Relaxed surfaces of CuMnTiS4 (Imma)

Miller indices refer to the conventional cell with roughly a = 6.9 Å, b = 7.1 Å, c = 9.9 Å. A slab's termination, or an adsorbate's site, needn't be the most stable one. Unless it was free, the lattice is the bulk crystal's, which may come from another functional.

A (001) slab (6 Cu, 6 Mn, 24 S and 6 Ti atoms, net moment 24 μB), relaxed in r2SCAN with the first 14 atoms held:
42
Lattice="7.0182 0 0 0 7.1423 0 0 0 28.3977" pbc="T T F"
S 1.833 5.357 12.309
S 5.185 5.357 12.309
Mn 3.509 0 12.373
S 1.833 1.786 12.437
S 5.185 1.786 12.437
Mn 3.509 3.571 12.373
Cu 0 5.357 13.618
S 3.509 0.082 14.804
S 3.509 3.489 14.804
S 0 0.082 14.902
Ti 1.755 1.786 14.853
Ti 5.264 1.786 14.853
S 0 3.489 14.902
Cu 3.509 5.357 16.088
S 1.547 1.786 7.307
S 5.471 1.786 7.307
S 1.563 5.357 7.45
S 5.455 5.357 7.45
Mn 0 0.056 7.637
Mn 0 3.515 7.637
Cu 3.509 1.786 8.45
Ti 1.775 5.357 9.813
Ti 5.244 5.357 9.813
S 3.509 3.639 9.905
S 3.509 7.075 9.905
S 0 3.68 10.006
S 0 7.034 10.006
Cu 0 1.786 11.183
Mn 0 3.589 17.345
Mn 0 7.125 17.345
S 1.692 1.786 17.385
S 5.326 1.786 17.385
S 1.694 5.357 17.402
S 5.325 5.357 17.402
Cu 3.509 1.786 18.791
Cu 0 1.786 19.287
Ti 1.84 5.357 19.68
Ti 5.178 5.357 19.68
S 3.509 3.719 20.062
S 3.509 6.994 20.062
S 0 3.805 20.163
S 0 6.909 20.163

A (110) slab (6 Cu, 6 Mn, 24 S and 6 Ti atoms, net moment 24 μB), relaxed in r2SCAN with the first 14 atoms held:
42
Lattice="7.0472 0 0 0.0669 7.0469 0 0 0 28.5237" pbc="T T F"
Cu 5.338 3.536 12.356
S 0.115 0.024 13.551
S 3.479 0.025 13.55
Mn 1.81 1.793 13.607
Ti 1.843 5.316 13.607
S 0.141 3.56 13.665
S 3.504 3.561 13.664
Cu 5.329 0.05 14.859
S 1.835 1.908 16.054
Ti 0.096 3.585 16.11
Mn 3.619 3.585 16.11
S 1.867 5.271 16.053
S 5.371 1.899 16.168
S 5.404 5.263 16.167
S 6.673 0.004 8.077
S 3.684 3.474 8.285
S 6.943 3.514 8.397
Mn 5.3 5.182 8.622
S 3.735 7.035 8.556
Ti 5.327 1.903 8.779
Cu 1.542 0.27 9.075
Cu 1.829 3.504 9.624
S 1.763 1.647 11.003
Ti 3.569 6.975 11.025
S 5.28 1.687 11.082
S 1.83 5.299 11.094
S 5.343 5.374 11.074
Mn 7.077 7.009 11.171
Cu 1.836 0.076 17.296
S 3.714 0.091 18.518
S 7.014 0.093 18.5
S 0.089 3.63 18.582
S 3.728 3.599 18.57
Mn 5.435 5.358 18.64
Ti 5.454 1.918 18.706
Cu 1.915 3.593 20.01
Ti 3.536 0.055 20.807
Mn 0.157 0.101 20.924
S 5.398 1.698 21.055
S 5.474 5.564 21.054
S 1.919 5.534 21.216
S 1.897 1.684 21.26

A (013) slab (8 Cu, 8 Mn, 32 S and 8 Ti atoms, net moment 32 μB), relaxed in r2SCAN with the first 23 atoms held:
56
Lattice="7.0182 0 0 3.5091 11.8057 0 0 0 27.841" pbc="T T F"
S 1.676 4.888 11.538
S 5.343 4.888 11.538
S 3.509 10.859 11.49
Mn 7.018 3.241 12.23
S 1.676 1.594 12.922
S 5.343 1.594 12.922
S 7.018 7.428 12.97
S 3.509 7.47 13.059
Cu 7.018 9.663 13.351
Mn 0 0 13.73
Ti 1.755 5.903 13.73
Ti 5.264 5.903 13.73
Cu 3.509 2.143 14.109
S 7.018 4.336 14.401
S 3.509 4.377 14.49
S 5.185 10.212 14.538
S 8.852 10.212 14.538
Mn 3.509 8.565 15.23
S 5.185 6.918 15.922
S 8.852 6.918 15.922
S 7.018 0.947 15.97
S 3.509 0.988 16.059
Cu 7.018 3.181 16.351
S 5.458 11.113 8.515
S 8.579 11.113 8.515
Cu 3.509 10.492 9.226
Mn 7.018 9.652 9.498
S 5.439 7.97 9.832
S 8.598 7.97 9.832
S 3.509 2.024 9.851
S 7.018 2.125 10.07
Ti 1.779 0.553 10.516
Ti 5.239 0.553 10.516
Mn 7.018 6.548 10.776
Cu 3.509 3.936 10.861
Cu 3.509 8.462 10.947
S 7.018 10.901 11.506
Ti 5.227 11.192 16.709
Ti 8.81 11.192 16.709
Mn 3.509 5.412 16.802
Cu 7.018 7.356 17.181
S 3.509 9.643 17.373
S 7.018 9.648 17.45
S 1.839 3.705 17.469
S 5.179 3.705 17.469
Mn 3.509 2.063 18.275
S 1.724 0.461 18.976
S 5.294 0.461 18.976
S 3.509 6.244 19.243
S 7.018 6.265 19.171
Mn 7.018 10.872 19.417
Ti 1.743 4.642 19.535
Ti 5.275 4.642 19.535
Cu 7.018 1.704 19.674
S 3.509 3.197 20.416
S 7.018 3.562 20.832

A (011) slab (8 Cu, 8 Mn, 32 S and 8 Ti atoms, net moment 32 μB), relaxed in r2SCAN:
56
Lattice="7.0472 0 0 0.0578 12.1725 0 0 0 26.2921" pbc="T T F"
Mn 0.124 12.163 7.716
S 3.479 4.263 8.738
S 5.348 0.959 8.802
Cu 3.553 2.14 8.777
S 1.908 6.952 8.768
S 1.729 0.978 8.931
S 7.05 4.052 8.897
S 5.211 7.077 8.871
S 3.509 10.123 8.919
S 7.055 10.185 8.859
Cu 0.091 8.03 9.09
Ti 5.189 5.067 10.076
Ti 3.454 8.027 10.114
Mn 1.75 5.062 10.203
Ti 6.98 2.102 10.28
Ti 1.807 11.054 10.32
Mn 5.237 11.095 10.293
S 3.464 6.027 11.565
S 7.011 12.141 11.581
S 1.624 3.074 11.677
S 5.293 3.074 11.66
S 7.005 5.922 11.671
S 1.805 9.108 11.709
S 5.117 9.105 11.735
S 3.48 12.028 11.736
Cu 3.458 1.999 12.454
Cu 6.97 8.04 12.46
Mn 6.979 4.04 13.117
Mn 3.487 10.062 13.175
Cu 3.495 6.062 13.832
Cu 7.008 12.104 13.838
S 6.986 2.075 14.556
S 1.614 4.995 14.583
S 5.349 4.997 14.557
S 3.461 8.18 14.621
S 1.794 11.029 14.615
S 5.173 11.029 14.632
S 3.454 1.961 14.711
S 7.002 8.075 14.727
Ti 1.611 3.048 15.972
Mn 5.229 3.007 15.999
Ti 3.486 12 16.012
Mn 1.669 9.04 16.089
Ti 7.011 6.075 16.178
Ti 5.277 9.036 16.217
Cu 3.327 6.072 17.202
S 1.631 0.952 17.361
S 3.41 3.918 17.433
S 6.957 3.98 17.373
S 5.255 7.026 17.421
S 3.416 10.05 17.395
S 5.06 0.97 17.49
S 1.511 7.15 17.524
Cu 6.913 11.962 17.515
S 6.987 9.839 17.554
Mn 3.295 1.94 18.576

A (001) slab (12 Cu, 12 Mn, 48 S and 12 Ti atoms, net moment 47.9 μB), relaxed in r2SCAN:
84
Lattice="7.1423 0 0 0 14.0365 0 0 0 29.7059" pbc="T T F"
S 1.786 5.547 7.149
S 1.786 8.602 7.179
S 5.357 5.488 7.367
S 5.357 8.649 7.427
Mn 0.041 7.067 7.543
Mn 3.531 7.067 7.543
Cu 1.786 4.125 8.816
Cu 1.786 9.939 8.913
Ti 5.357 5.19 9.731
S 3.721 14.031 9.733
S 6.992 14.031 9.733
S 3.687 3.435 9.77
S 7.027 3.435 9.77
Ti 5.357 8.74 9.807
S 3.685 10.577 9.9
S 7.029 10.577 9.9
S 3.681 7.004 9.97
S 7.033 7.004 9.97
Ti 5.357 1.659 10.121
Ti 5.357 12.395 10.166
Cu 1.786 0.002 11.012
Cu 1.786 7.012 11.179
S 5.357 5.14 12.242
Mn 0.012 3.505 12.334
Mn 3.56 3.505 12.334
S 5.357 8.9 12.284
Mn 0.018 10.531 12.34
Mn 3.553 10.531 12.34
S 1.786 1.801 12.432
S 5.357 1.807 12.393
S 1.786 5.143 12.422
S 1.786 8.88 12.422
S 1.786 12.235 12.423
S 5.357 12.243 12.423
Cu 5.357 7.006 13.522
Cu 5.357 0.015 13.76
S 0.1 10.514 14.741
S 3.471 10.514 14.741
Ti 1.786 1.861 14.85
S 0.078 7.003 14.834
S 3.494 7.003 14.834
S 0.078 3.525 14.871
S 3.494 3.525 14.871
Ti 1.786 5.264 14.853
Ti 1.786 8.667 14.856
Ti 1.786 12.282 14.853
S 0.1 0.013 14.965
S 3.471 0.013 14.965
Cu 5.357 10.512 15.946
Cu 5.357 3.521 16.184
S 1.786 1.647 17.284
S 1.786 5.385 17.284
S 1.786 8.726 17.274
S 5.357 8.721 17.313
S 1.786 12.329 17.283
S 5.357 12.321 17.283
S 5.357 1.628 17.422
Mn 0.012 7.022 17.372
Mn 3.56 7.022 17.372
Mn 0.018 14.033 17.366
Mn 3.553 14.033 17.366
S 5.357 5.388 17.464
Cu 1.786 3.515 18.527
Cu 1.786 10.525 18.694
Ti 5.357 12.169 19.54
Ti 5.357 8.868 19.585
S 3.681 3.523 19.736
S 7.033 3.523 19.736
S 3.685 13.987 19.806
S 7.029 13.987 19.806
Ti 5.357 1.787 19.899
S 3.687 7.092 19.936
S 7.027 7.092 19.936
Ti 5.357 5.338 19.975
S 3.721 10.533 19.973
S 6.992 10.533 19.973
Cu 1.786 0.588 20.793
Cu 1.786 6.403 20.89
Mn 0.041 3.46 22.163
Mn 3.531 3.46 22.163
S 5.357 1.878 22.279
S 5.357 5.039 22.339
S 1.786 1.926 22.527
S 1.786 4.981 22.557

A (110) slab (12 Cu, 12 Mn, 48 S and 12 Ti atoms, net moment 47.9 μB), relaxed in r2SCAN:
84
Lattice="7.0472 0 0 -0.1339 14.0937 0 0 0 29.8326" pbc="T T F"
S 6.944 6.921 7.109
S 6.977 3.78 7.248
S 3.434 6.979 7.447
S 3.445 3.768 7.485
Mn 1.639 5.365 7.564
Ti 5.259 5.354 7.764
Cu 6.965 2.355 8.924
Cu 6.845 8.235 8.861
S 1.721 12.384 9.668
S 5.002 12.381 9.728
Ti 3.282 7.249 9.813
S 1.816 1.729 9.897
S 5.069 1.72 9.856
Mn 3.435 3.542 9.875
S 5.018 8.941 9.927
S 1.796 5.367 10.008
S 5.088 5.393 10.028
S 1.643 8.948 9.951
Mn 3.363 10.732 10.02
Ti 3.361 13.952 10.158
Cu 6.905 12.355 11.014
Cu 6.981 5.375 11.248
Mn 5.254 1.754 12.343
S 3.469 3.434 12.279
S 3.422 7.203 12.328
S 3.46 0.058 12.444
S 7.02 0.067 12.421
Ti 1.632 1.776 12.359
S 6.994 3.463 12.438
Mn 5.169 8.869 12.435
S 6.945 7.224 12.5
Ti 1.669 8.894 12.482
S 3.4 10.517 12.465
S 6.924 10.572 12.485
Cu 3.467 5.296 13.574
Cu 3.372 12.334 13.782
S 1.682 1.769 14.791
S 5.375 1.77 14.79
Mn 0 0 14.916
Ti -0.001 3.532 14.905
S 1.636 5.278 14.907
S 5.313 5.275 14.928
Mn -0.067 7.047 14.916
S 1.6 8.819 14.905
S 5.277 8.816 14.925
Ti 6.914 10.561 14.928
S 1.538 12.324 15.043
S 5.232 12.324 15.041
Cu 3.541 1.76 16.051
Cu 3.446 8.798 16.258
S -0.011 3.521 17.348
S -0.032 6.87 17.333
S 3.513 3.577 17.368
Mn 1.744 5.224 17.398
Ti 5.244 5.2 17.35
S -0.08 10.631 17.394
S -0.107 14.027 17.412
S 3.453 14.036 17.389
S 3.492 6.89 17.505
Mn 1.66 12.34 17.489
Ti 5.281 12.318 17.474
S 3.444 10.66 17.554
Cu -0.068 8.719 18.585
Cu 0.008 1.739 18.818
Ti 3.552 0.142 19.675
Mn 3.551 3.361 19.813
S 1.826 8.701 19.805
S 5.117 8.726 19.825
S 5.271 5.145 19.881
S 1.896 5.153 19.905
S 5.097 12.364 19.936
Ti 3.631 6.845 20.02
Mn 3.479 10.551 19.958
S 1.844 12.373 19.977
S 1.911 1.713 20.105
S 5.193 1.709 20.164
Cu -0.052 11.738 20.908
Cu 0.068 5.858 20.972
Ti 1.655 8.739 22.068
Mn 5.275 8.729 22.269
S 3.468 10.326 22.348
S 3.479 7.114 22.386
S -0.064 10.314 22.585
S -0.031 7.172 22.724
